Relaxed structures from a DFT study of an N vacancy near the interface of Si3N4 on Si(111)

They can include metastable forms and reference structures, such as a clean host or a free molecule. Learned potentials proposed many of the starting structures, and made any amorphous part.

A periodic cell (H25N82Si172, charge +1), relaxed in r2SCAN:
279
Lattice="11.5491 0 0 0 13.3358 0 -0.9832 0.6514 26.3475" pbc="T T T"
Si 7.271 6.54 0.277
Si 3.572 6.874 0.508
Si 1.61 3.337 0.557
Si 5.236 3.584 0.72
Si 1.899 10.219 0.654
Si 5.702 10.176 0.695
Si 3.522 0.171 0.774
Si 11.258 0.252 0.77
Si 9.275 10.254 0.939
Si 1.549 5.664 1.029
Si 7.465 0.136 1.137
Si 9.249 3.22 1.107
Si 9.222 5.616 1.26
Si 7.465 8.814 1.398
Si 5.402 5.761 1.537
Si 3.727 9.037 1.452
Si 11.392 9.468 1.52
Si 3.478 2.35 1.625
Si 1.603 12.419 1.581
Si 5.46 12.355 1.556
Si 7.163 2.4 1.661
Si 11.312 2.374 1.773
Si 9.435 12.435 1.83
Si 1.598 5.715 3.579
Si 9.358 5.746 3.69
Si 7.434 9.008 3.785
Si 3.633 9.057 3.813
Si 11.332 9.097 3.846
Si 5.478 5.754 3.877
Si 1.652 12.415 3.934
Si 5.48 12.42 3.899
Si 3.549 2.398 3.955
Si 7.352 2.42 3.979
Si 11.305 2.372 4.066
Si 9.405 12.41 4.108
Si 1.696 7.905 4.535
Si 3.515 4.654 4.598
Si 7.435 4.669 4.631
Si 11.267 4.654 4.591
Si 9.377 7.942 4.572
Si 3.585 11.266 4.64
Si 7.408 11.257 4.625
Si 5.522 7.959 4.676
Si 1.673 1.277 4.805
Si 5.466 1.289 4.755
Si 9.311 1.325 4.776
Si 11.327 11.301 4.775
Si 1.689 7.913 6.932
Si 3.561 4.619 6.994
Si 7.451 4.64 6.996
Si 11.27 4.628 6.975
Si 9.376 7.937 6.951
Si 5.511 7.966 7.027
Si 3.593 11.28 6.98
Si 7.407 11.29 6.994
Si 1.675 1.282 7.137
Si 5.5 1.291 7.091
Si 9.325 1.294 7.12
Si -0.238 11.3 7.095
Si -0.245 6.832 7.75
Si 1.69 10.147 7.73
Si 9.345 10.171 7.71
Si 1.633 3.537 7.839
Si 5.527 3.538 7.821
Si 3.6 6.818 7.799
Si 7.435 6.849 7.779
Si 5.498 10.189 7.816
Si 3.605 13.472 7.833
Si -0.274 0.206 7.887
Si 9.347 3.521 7.854
Si 7.398 13.497 7.894
Si 9.348 10.175 10.035
Si -0.237 6.82 10.101
Si 7.416 6.834 10.131
Si 1.69 10.179 10.052
Si 1.637 3.532 10.218
Si 5.569 3.524 10.221
Si 9.341 3.49 10.236
Si 3.626 6.79 10.167
Si 5.497 10.193 10.177
Si 3.63 13.465 10.159
Si -0.262 13.561 10.246
Si 7.398 13.489 10.283
Si -0.254 9.077 10.716
Si 3.609 2.374 10.819
Si 3.559 9.026 10.841
Si 7.446 9.066 10.842
Si 9.351 5.746 10.872
Si 1.688 12.396 10.889
Si 9.368 12.363 10.894
Si 1.681 5.763 11.006
Si -0.284 2.458 11.122
Si 5.548 5.728 11.099
Si 5.474 12.364 11.134
Si 7.441 2.362 11.164
Si -0.273 9.08 13.004
Si 3.61 2.358 13.12
Si 9.354 5.811 13.192
Si 3.481 9.048 13.152
Si 7.404 9.083 13.158
Si 9.382 12.341 13.217
Si 1.674 12.451 13.222
Si 1.78 5.81 13.392
Si 5.591 5.736 13.546
Si 7.472 2.319 13.649
Si -0.292 2.58 13.551
Si 5.407 12.32 13.57
Si 9.369 8.052 13.88
Si -0.195 11.251 13.893
Si 1.669 1.369 14.021
Si 5.44 8.089 13.991
Si 7.453 11.244 14.037
Si 3.64 4.481 14.086
Si 1.534 8.063 14.075
Si -0.247 5.04 14.191
Si 3.394 11.124 14.179
Si 9.543 1.072 14.29
Si 5.321 1.22 14.336
Si 7.628 4.673 14.346
H 7.64 11.033 15.506
N 9.683 8.231 15.598
N 5.403 8.692 15.613
N 0.156 11.217 15.633
N 1.954 1.453 15.732
N 3.519 3.882 15.691
H 7.108 2.178 15.804
N -0.539 5.879 15.805
N 1.045 8.429 15.8
N 3.011 10.448 15.818
N 9.864 13.593 15.852
N 8.069 4.851 16.05
H 9.367 9.121 15.975
N 4.781 1.24 16.068
H 6.158 8.346 16.203
Si 3.339 2.243 16.313
Si -0.418 7.621 16.313
Si 1.341 10.102 16.326
H 1.547 0.762 16.367
H -0.345 3.157 16.615
Si 9.712 5.027 16.612
Si 4.322 9.564 16.619
Si -0.57 12.401 16.655
N 7.149 2.283 16.818
N 10.234 3.39 16.796
Si 8.784 13.375 17.196
Si 7.079 3.977 17.272
Si 4.001 4.402 17.28
N 7.061 13.03 17.275
Si 5.949 1.165 17.373
N 5.603 4.647 17.517
H 3.241 7.623 17.501
H 8.18 7.812 17.538
H 3.532 12.423 17.558
H 1.95 5.396 17.682
N 5.243 10.57 17.659
N 9.684 11.924 17.666
N 0.667 13.051 17.73
N 3.692 8.49 17.784
N 3.252 2.87 17.895
N 2.889 5.513 18.049
N 1.015 10.393 18.031
Si 6.63 11.508 18.031
N 10.848 8.162 18.053
H 0.33 0.557 18.192
N 9.629 5.8 18.154
Si 9.616 2.756 18.251
N 9.417 1.073 18.421
Si 9.291 7.422 18.398
N 7.867 10.364 18.537
N 3.24 12.158 18.494
N 8.152 3.642 18.658
Si 1.577 11.931 18.704
H 10.336 5.45 18.794
N 5.133 1.438 19.014
Si 0.094 9.344 19.049
H 0.194 3.52 19.092
Si 9.258 11.229 19.137
Si 4.467 11.139 19.154
Si 4.457 8.354 19.298
N -0.633 3.023 19.391
N 6.15 8.112 19.413
Si 3.756 2.563 19.459
N 5.891 12.06 19.477
H 7.378 1.139 19.559
Si 7.373 9.256 19.694
Si 3.056 5.557 19.757
Si 8.729 0.695 19.932
H 1.704 1.531 19.951
N 8.511 7.773 19.991
N 10.365 10.186 20.015
N 3.698 7.102 20.13
Si 7.741 4.185 20.19
N 4.139 9.802 20.244
Si 5.564 13.574 20.154
N 4.046 4.153 20.298
N 6.567 5.418 20.289
N 8.612 12.356 20.302
N 1.184 8.993 20.375
N 1.539 11.96 20.439
N 2.418 2 20.502
Si 6.869 7.004 20.499
N 1.499 6.098 20.57
Si 2.209 7.676 20.831
H 9.13 7.885 20.799
Si 10.353 3.236 20.95
N 9.2 4.547 21.034
N 9.199 1.867 21.152
N 7.28 9.934 21.235
N 6.752 3.237 21.263
Si 5.488 4.43 21.264
N 4.364 12.967 21.264
Si 1.393 10.483 21.369
N 6.572 0.639 21.535
Si 2.779 12.491 21.629
Si 7.76 11.572 21.713
Si 10.237 10.186 21.794
Si 7.607 1.942 21.94
N 0.185 3.96 21.864
Si 0.602 5.608 21.936
Si 3.823 9.624 22.018
Si 2.071 1.944 22.215
N 6.701 7.314 22.183
N 2.782 10.908 22.338
N 2.79 8.226 22.36
N 0.179 10.531 22.515
Si 9.339 5.146 22.581
N 10.653 6.278 22.589
Si 6.701 8.949 22.578
N 9.151 11.257 22.617
Si 5.498 13.128 22.552
N 9.654 8.791 22.799
N 2.396 13.659 22.776
N 5.204 4.998 22.897
N 5.152 9.53 23.021
N 6.539 11.896 23.002
N 0.577 1.96 23.202
N 3.336 2.673 23.242
H 2.52 5.421 23.161
N 1.624 5.882 23.324
Si 6.437 6.189 23.55
N 7.853 1.75 23.625
Si 0.094 3.562 23.584
N 8.066 5.497 23.658
Si 10.548 7.608 23.698
N 9.911 3.799 23.75
Si 2.038 7.557 23.767
Si 8.955 10.024 23.826
Si 3.313 1.056 24.018
Si 4.417 3.838 23.992
N 4.965 13.88 24.002
N 0.53 8.312 24.088
N 7.35 9.586 24.104
Si 5.962 10.64 24.053
Si 0.255 10.039 24.167
Si 6.37 1.476 24.545
Si 9.14 2.33 24.644
N 5.654 2.96 24.818
Si 0.627 1.653 24.9
N 10.245 10.254 24.927
Si 9.041 4.883 24.988
N 6.037 6.871 25.007
H 4.034 7.512 24.987
H 2.132 11.204 24.996
N 0.646 3.418 25.239
H 6.345 3.618 25.171
N 3.021 7.599 25.157
H 4.912 12.226 25.194
N 10.434 1.277 25.347
H 3.3 5.453 25.326
N 1.199 10.921 25.274
N 2.194 0.954 25.386
N 3.817 4.584 25.404
N 5.058 11.229 25.361
H 10.219 11.166 25.367
H 7.528 13.168 25.596
N 8.459 3.481 25.756
H 8.197 11.307 25.849
N 7.068 0.698 25.855
Si 10.057 6.724 26.037

A periodic cell (H25N82Si172, net moment 1 μB), relaxed in r2SCAN:
279
Lattice="11.5491 0 0 0 13.3358 0 -0.9832 0.6514 26.3475" pbc="T T T"
Si 11.159 6.786 0.185
Si 7.356 6.489 0.259
Si 1.558 3.386 0.529
Si 3.637 6.902 0.542
Si 1.813 10.184 0.664
Si 3.516 0.19 0.804
Si 11.26 0.253 0.776
Si 5.18 3.623 0.792
Si 5.714 10.181 0.753
Si 9.29 10.214 0.945
Si 9.346 3.347 1.038
Si 1.6 5.727 1.082
Si 7.49 0.183 1.179
Si 11.322 9.013 1.226
Si 9.319 5.698 1.315
Si 5.478 5.796 1.516
Si 7.472 8.816 1.474
Si 3.695 9.077 1.461
Si 1.61 12.38 1.536
Si 3.422 2.376 1.643
Si 5.474 12.389 1.572
Si 11.316 2.372 1.743
Si 7.236 2.47 1.664
Si 9.436 12.397 1.806
Si 1.641 5.718 3.606
Si 9.347 5.751 3.723
Si 11.312 9.022 3.693
Si 3.63 9.058 3.819
Si 7.441 9.061 3.83
Si 5.497 5.763 3.869
Si 1.634 12.404 3.898
Si 5.482 12.421 3.914
Si 3.522 2.408 3.971
Si 7.343 2.436 3.992
Si 11.291 2.405 4.048
Si 9.416 12.405 4.09
Si 1.676 7.917 4.517
Si 3.539 4.66 4.616
Si 11.277 4.677 4.592
Si 9.379 7.952 4.576
Si 3.571 11.273 4.627
Si 5.45 1.293 4.741
Si 9.312 1.318 4.75
Si 7.436 4.675 4.651
Si 5.528 7.974 4.675
Si 11.322 11.214 4.68
Si 7.415 11.284 4.664
Si 1.642 1.265 4.779
Si 1.681 7.914 6.917
Si 9.374 7.939 6.948
Si 3.569 4.621 7.006
Si 7.448 4.641 7.009
Si 11.276 4.632 6.975
Si 5.507 7.963 7.024
Si -0.243 11.274 7.02
Si 3.588 11.28 6.967
Si 7.407 11.313 7.017
Si 1.661 1.279 7.115
Si 5.498 1.298 7.083
Si 9.323 1.298 7.101
Si 1.68 10.146 7.711
Si 9.344 10.172 7.701
Si 1.633 3.531 7.832
Si 5.527 3.538 7.83
Si 9.351 3.52 7.846
Si -0.248 6.836 7.75
Si 3.592 6.823 7.798
Si 7.433 6.852 7.779
Si 5.495 10.192 7.807
Si -0.282 13.515 7.846
Si 3.596 13.475 7.813
Si 7.396 13.513 7.901
Si 1.683 10.175 10.033
Si 9.348 10.174 10.025
Si -0.24 6.816 10.101
Si 7.414 6.83 10.13
Si 3.624 13.464 10.141
Si 1.635 3.525 10.211
Si 5.569 3.52 10.225
Si 9.34 3.487 10.229
Si 3.619 6.787 10.165
Si 5.492 10.189 10.166
Si -0.269 13.548 10.214
Si 7.395 13.499 10.285
Si -0.257 9.074 10.713
Si 3.607 2.369 10.813
Si 3.552 9.025 10.832
Si 7.444 9.064 10.833
Si 9.348 5.741 10.875
Si 1.683 12.389 10.869
Si 9.363 12.36 10.885
Si 1.676 5.756 11.005
Si -0.288 2.445 11.105
Si 5.545 5.725 11.097
Si 5.468 12.362 11.119
Si 7.442 2.365 11.172
Si -0.276 9.072 13.001
Si 3.61 2.351 13.112
Si 3.476 9.04 13.143
Si 9.348 5.802 13.198
Si 7.401 9.076 13.151
Si 9.38 12.333 13.207
Si 1.67 12.438 13.203
Si 1.773 5.8 13.394
Si -0.296 2.567 13.539
Si 5.59 5.726 13.545
Si 5.403 12.313 13.555
Si 7.473 2.315 13.654
Si 9.365 8.044 13.879
Si -0.198 11.242 13.886
Si 1.666 1.354 14
Si 5.436 8.079 13.982
Si 7.45 11.237 14.026
Si 3.637 4.474 14.084
Si 1.531 8.055 14.072
Si -0.254 5.03 14.197
Si 3.39 11.116 14.169
Si 9.542 1.06 14.284
Si 5.324 1.211 14.325
Si 7.625 4.664 14.362
H 7.633 11.028 15.497
N 9.681 8.225 15.6
N 5.395 8.68 15.607
N 0.157 11.21 15.628
N 1.955 1.431 15.709
N 3.521 3.869 15.689
H 7.114 2.182 15.816
N -0.546 5.87 15.817
N 1.043 8.421 15.801
N 3.008 10.442 15.814
N 9.866 13.581 15.847
H 9.374 9.121 15.97
N 4.783 1.225 16.059
N 8.067 4.835 16.069
H 6.154 8.34 16.194
Si 3.336 2.223 16.29
Si -0.421 7.613 16.312
Si 1.337 10.096 16.323
H 1.54 0.752 16.351
H -0.332 3.158 16.634
Si 9.71 5.016 16.634
Si 4.315 9.553 16.609
Si -0.57 12.392 16.651
N 7.147 2.271 16.832
N 10.251 3.39 16.837
Si 8.786 13.363 17.188
Si 7.081 3.961 17.299
Si 3.988 4.376 17.287
N 7.061 13.014 17.263
Si 5.946 1.149 17.365
N 5.592 4.615 17.537
H 3.213 7.625 17.492
H 8.184 7.822 17.543
H 1.925 5.388 17.642
N 5.244 10.551 17.649
H 3.534 12.404 17.551
N 9.684 11.907 17.66
N 0.667 13.046 17.725
N 3.679 8.482 17.778
N 3.227 2.834 17.874
N 2.852 5.484 18.042
N 1.01 10.39 18.029
Si 6.63 11.493 18.017
N 10.849 8.156 18.053
H 0.33 0.552 18.186
N 9.613 5.799 18.17
Si 9.635 2.743 18.287
N 9.419 1.058 18.412
Si 9.292 7.422 18.401
N 7.865 10.347 18.525
N 3.242 12.138 18.487
N 8.167 3.632 18.681
Si 1.577 11.929 18.701
H 10.255 5.42 18.857
N 5.124 1.41 19.007
Si 0.097 9.337 19.049
H 0.169 3.547 19.141
Si 4.469 11.119 19.142
Si 9.259 11.208 19.131
Si 4.436 8.334 19.293
Si 3.73 2.51 19.428
N -0.612 2.977 19.435
N 6.136 8.095 19.393
H 7.363 1.089 19.52
N 5.892 12.039 19.467
Si 7.351 9.251 19.683
Si 2.997 5.542 19.751
Si 8.722 0.672 19.913
H 1.611 1.647 19.92
N 8.495 7.767 19.998
N 10.357 10.159 20.015
N 3.672 7.08 20.121
Si 5.586 13.554 20.148
N 4.009 4.117 20.23
Si 7.793 4.181 20.228
N 4.147 9.785 20.243
N 6.582 5.399 20.296
N 8.612 12.334 20.288
N 1.191 8.996 20.371
N 1.546 11.964 20.436
N 2.409 1.931 20.484
Si 6.866 6.992 20.465
N 1.462 6.111 20.61
Si 2.197 7.673 20.849
H 9.104 7.871 20.816
Si 10.369 3.219 21.008
N 9.187 1.84 21.121
N 9.255 4.555 21.058
N 6.73 3.199 21.226
Si 5.45 4.374 21.157
N 7.239 9.938 21.219
N 4.389 12.976 21.272
Si 1.393 10.487 21.364
N 6.619 0.588 21.526
Si 2.799 12.49 21.619
Si 7.743 11.579 21.704
Si 10.236 10.145 21.8
Si 7.621 1.923 21.916
N 0.285 3.947 21.854
Si 0.596 5.608 22.021
Si 3.818 9.624 22.02
Si 2.08 1.908 22.198
N 6.656 7.338 22.164
N 2.787 10.911 22.324
N 2.795 8.237 22.363
N 0.176 10.519 22.505
Si 6.679 8.976 22.565
N 9.127 11.214 22.593
Si 5.517 13.142 22.568
Si 9.341 4.95 22.721
N 5.046 5.003 22.757
N 10.62 6.161 22.814
N 9.658 8.747 22.829
N 2.449 13.639 22.789
N 6.526 11.884 23.027
H 2.604 5.559 23.068
N 5.133 9.517 23.054
N 0.629 1.897 23.201
N 3.349 2.67 23.201
N 7.785 5.087 23.33
N 1.69 5.926 23.339
Si 6.361 6.073 23.302
Si 0.079 3.48 23.53
N 9.935 3.517 23.517
N 7.859 1.77 23.608
Si 2.047 7.59 23.794
Si 10.533 7.579 23.822
Si 8.947 10.003 23.825
Si 4.348 3.876 23.919
N 5.01 0.658 23.991
Si 3.318 1.068 24.029
N 0.524 8.317 24.1
N 7.336 9.55 24.098
Si 5.956 10.634 24.091
Si 0.262 10.052 24.169
Si 6.429 1.536 24.521
Si 9.184 2.421 24.611
N 5.875 3.216 24.729
Si 0.639 1.66 24.913
Si 7.254 4.521 24.854
N 10.241 10.316 24.892
H 4.023 7.841 25.002
H 2.155 11.158 25.039
N 6.37 6.026 25.079
N 0.654 3.444 25.195
N 3.03 7.713 25.173
N 1.201 10.917 25.277
H 10.208 11.247 25.29
H 4.977 12.239 25.265
N 2.22 0.987 25.398
N 10.426 1.333 25.363
N 3.707 4.373 25.413
H 2.699 4.506 25.359
N 5.061 11.233 25.393
H 7.508 13.26 25.608
H 5.589 3.214 25.73
N 8.405 3.596 25.668
N 7.042 0.788 25.875
H 8.106 11.268 25.852

A periodic cell (H25N82Si172, charge +1), relaxed in HSE06:
279
Lattice="11.5491 0 0 0 13.3358 0 -0.9832 0.6514 26.3475" pbc="T T T"
Si 11.186 6.776 0.167
Si 7.404 6.361 0.426
Si 1.561 3.367 0.538
Si 3.632 6.887 0.534
Si 1.813 10.172 0.652
Si 5.684 10.171 0.703
Si 3.516 0.167 0.792
Si 11.267 0.224 0.755
Si 5.176 3.575 0.816
Si 9.317 10.187 0.895
Si 9.364 3.296 1.066
Si 1.606 5.702 1.099
Si 7.496 0.169 1.171
Si 11.338 8.988 1.218
Si 7.469 8.784 1.339
Si 9.419 5.633 1.377
Si 3.688 9.057 1.454
Si 1.615 12.357 1.53
Si 5.431 5.743 1.552
Si 5.482 12.371 1.565
Si 3.413 2.34 1.658
Si 7.241 2.447 1.687
Si 11.334 2.323 1.758
Si 9.434 12.368 1.792
Si 1.651 5.689 3.616
Si 11.324 8.997 3.683
Si 9.375 5.706 3.774
Si 7.446 8.946 3.757
Si 3.632 9.035 3.813
Si 5.501 5.725 3.905
Si 1.64 12.377 3.893
Si 5.486 12.387 3.904
Si 3.526 2.369 3.983
Si 7.351 2.404 4.01
Si 11.3 2.36 4.06
Si 9.424 12.366 4.075
Si 1.683 7.89 4.521
Si 3.539 4.619 4.63
Si 11.303 4.629 4.615
Si 9.401 7.916 4.572
Si 3.575 11.246 4.627
Si 7.423 11.215 4.591
Si 5.457 1.257 4.748
Si 7.447 4.639 4.672
Si 5.521 7.939 4.671
Si 11.331 11.184 4.677
Si 1.65 1.227 4.794
Si 9.317 1.279 4.754
Si 1.687 7.894 6.919
Si 9.379 7.919 6.949
Si 3.575 4.596 7.017
Si 7.456 4.616 7.027
Si 11.286 4.602 6.993
Si 5.515 7.943 7.024
Si -0.237 11.252 7.018
Si 3.592 11.259 6.968
Si 7.412 11.257 6.97
Si 1.667 1.254 7.127
Si 5.502 1.271 7.087
Si 9.329 1.267 7.103
Si -0.242 6.814 7.75
Si 1.685 10.126 7.714
Si 9.351 10.15 7.697
Si 1.643 3.505 7.847
Si 5.534 3.511 7.838
Si 3.598 6.802 7.796
Si 7.439 6.832 7.781
Si 5.499 10.17 7.803
Si 3.601 13.452 7.821
Si 9.358 3.49 7.855
Si -0.277 13.491 7.851
Si 7.401 13.468 7.873
Si 1.685 10.166 10.037
Si 9.35 10.163 10.024
Si -0.238 6.805 10.102
Si 7.417 6.821 10.132
Si 3.626 13.454 10.149
Si 1.641 3.514 10.224
Si 5.573 3.507 10.231
Si 9.345 3.47 10.236
Si 3.622 6.777 10.165
Si 5.496 10.178 10.166
Si -0.264 13.537 10.219
Si 7.398 13.471 10.268
Si -0.256 9.064 10.713
Si 3.613 2.358 10.825
Si 3.555 9.015 10.832
Si 7.446 9.055 10.834
Si 9.35 5.728 10.873
Si 9.368 12.349 10.885
Si 1.686 12.38 10.876
Si 1.679 5.748 11.008
Si -0.281 2.433 11.116
Si 5.548 5.717 11.096
Si 5.47 12.351 11.118
Si 7.445 2.343 11.162
Si -0.281 9.076 13.003
Si 3.618 2.361 13.126
Si 3.472 9.044 13.144
Si 9.346 5.802 13.196
Si 7.4 9.082 13.151
Si 9.38 12.338 13.208
Si 1.669 12.447 13.21
Si 1.771 5.806 13.397
Si -0.29 2.571 13.55
Si 5.591 5.736 13.541
Si 7.476 2.309 13.648
Si 5.399 12.32 13.552
Si 9.362 8.044 13.879
Si -0.2 11.25 13.89
Si 1.678 1.366 14.014
Si 5.434 8.091 13.984
Si 7.446 11.246 14.018
Si 3.642 4.487 14.089
Si 1.526 8.063 14.074
Si -0.258 5.037 14.2
Si 3.388 11.12 14.167
Si 9.543 1.064 14.287
Si 5.331 1.22 14.335
Si 7.621 4.663 14.354
H 7.627 11.048 15.49
N 9.672 8.227 15.6
N 5.393 8.697 15.606
N 0.151 11.22 15.629
N 1.978 1.446 15.718
N 3.536 3.891 15.696
H 7.132 2.201 15.832
N -0.554 5.883 15.809
N 1.036 8.434 15.797
N 3.007 10.45 15.81
N 9.857 13.588 15.85
H 9.372 9.128 15.959
N 4.8 1.247 16.066
N 8.057 4.842 16.057
H 6.152 8.359 16.19
Si 3.356 2.246 16.295
Si -0.427 7.624 16.308
Si 1.335 10.108 16.319
H 1.552 0.782 16.366
Si 9.694 5.04 16.625
Si 4.317 9.572 16.61
H -0.338 3.2 16.653
Si -0.574 12.403 16.654
N 7.16 2.291 16.845
N 10.244 3.422 16.848
Si 8.787 13.389 17.199
Si 7.083 3.982 17.304
Si 3.999 4.399 17.296
N 7.063 13.04 17.28
Si 5.956 1.175 17.376
H 3.226 7.643 17.502
H 8.17 7.899 17.543
N 5.6 4.636 17.552
H 3.534 12.423 17.554
H 1.941 5.42 17.656
N 5.245 10.573 17.657
N 9.683 11.936 17.674
N 0.665 13.061 17.721
N 3.687 8.504 17.782
N 3.249 2.862 17.881
N 1.008 10.408 18.026
Si 6.629 11.521 18.027
N 2.867 5.506 18.056
N 9.581 5.842 18.15
N 10.846 8.18 18.05
H 0.316 0.555 18.19
Si 9.626 2.774 18.295
N 9.422 1.086 18.421
Si 9.279 7.468 18.384
N 7.864 10.379 18.534
N 3.24 12.156 18.486
N 8.164 3.666 18.694
Si 1.575 11.946 18.697
H 10.211 5.457 18.844
N 5.134 1.439 19.016
Si 0.093 9.36 19.046
H 0.153 3.587 19.14
Si 4.465 11.142 19.143
Si 9.256 11.238 19.14
Si 4.434 8.366 19.299
Si 3.752 2.549 19.438
N -0.624 3.019 19.441
N 6.133 8.127 19.413
H 7.36 1.13 19.524
N 5.888 12.061 19.477
Si 7.352 9.28 19.685
Si 3.008 5.574 19.761
Si 8.717 0.704 19.918
H 1.631 1.697 19.929
N 8.49 7.801 19.995
N 10.354 10.181 20.018
N 3.668 7.117 20.131
Si 7.789 4.209 20.24
N 4.138 9.813 20.248
Si 5.589 13.579 20.152
N 4.021 4.157 20.256
N 6.588 5.434 20.325
N 8.612 12.366 20.3
N 1.186 9.023 20.37
N 1.55 11.989 20.434
N 2.428 1.975 20.493
Si 6.873 7.028 20.476
N 1.471 6.137 20.622
H 9.106 7.905 20.804
Si 2.194 7.704 20.851
Si 10.361 3.252 21.01
N 9.185 1.875 21.124
N 9.244 4.583 21.081
Si 5.457 4.42 21.187
N 7.244 9.969 21.222
N 6.728 3.24 21.252
N 4.396 13.008 21.282
Si 1.389 10.513 21.359
N 6.626 0.623 21.527
Si 2.802 12.52 21.616
Si 7.746 11.607 21.702
Si 10.232 10.163 21.798
Si 7.625 1.959 21.919
N 0.273 3.975 21.861
Si 0.596 5.633 22.022
Si 3.808 9.656 22.014
Si 2.098 1.946 22.201
N 6.667 7.374 22.18
N 2.78 10.942 22.324
N 2.782 8.274 22.37
N 0.172 10.533 22.503
Si 6.677 9.014 22.559
N 9.126 11.231 22.597
Si 5.524 13.186 22.569
Si 9.345 4.975 22.739
N 5.068 5.052 22.805
N 10.623 6.182 22.824
N 9.653 8.765 22.835
N 2.467 13.678 22.787
N 5.128 9.549 23.046
N 6.53 11.92 23.02
H 2.599 5.58 23.068
N 0.647 1.932 23.202
N 3.361 2.709 23.22
N 1.687 5.944 23.342
Si 6.381 6.131 23.333
N 7.8 5.148 23.386
Si 0.082 3.507 23.535
N 9.94 3.548 23.537
N 7.868 1.809 23.613
Si 2.039 7.606 23.789
Si 10.534 7.6 23.816
Si 8.94 10.023 23.821
Si 4.365 3.907 23.941
N 5.027 0.708 23.997
Si 3.33 1.105 24.03
N 0.518 8.33 24.107
N 7.323 9.581 24.101
Si 5.949 10.673 24.068
Si 0.249 10.06 24.16
Si 6.443 1.586 24.527
Si 9.194 2.443 24.618
N 5.903 3.276 24.755
Si 0.653 1.682 24.909
Si 7.283 4.573 24.903
N 10.232 10.316 24.898
H 3.996 7.926 24.984
H 2.124 11.199 25.017
N 0.659 3.458 25.203
N 6.437 6.137 25.151
N 3.026 7.709 25.172
N 1.188 10.918 25.273
H 10.209 11.247 25.294
H 4.966 12.272 25.253
N 2.227 1.002 25.396
N 10.439 1.348 25.36
N 3.721 4.37 25.444
H 2.712 4.487 25.387
N 5.044 11.264 25.367
H 7.527 13.306 25.585
H 5.61 3.253 25.748
N 8.423 3.615 25.69
H 8.132 11.28 25.819
N 7.058 0.824 25.874
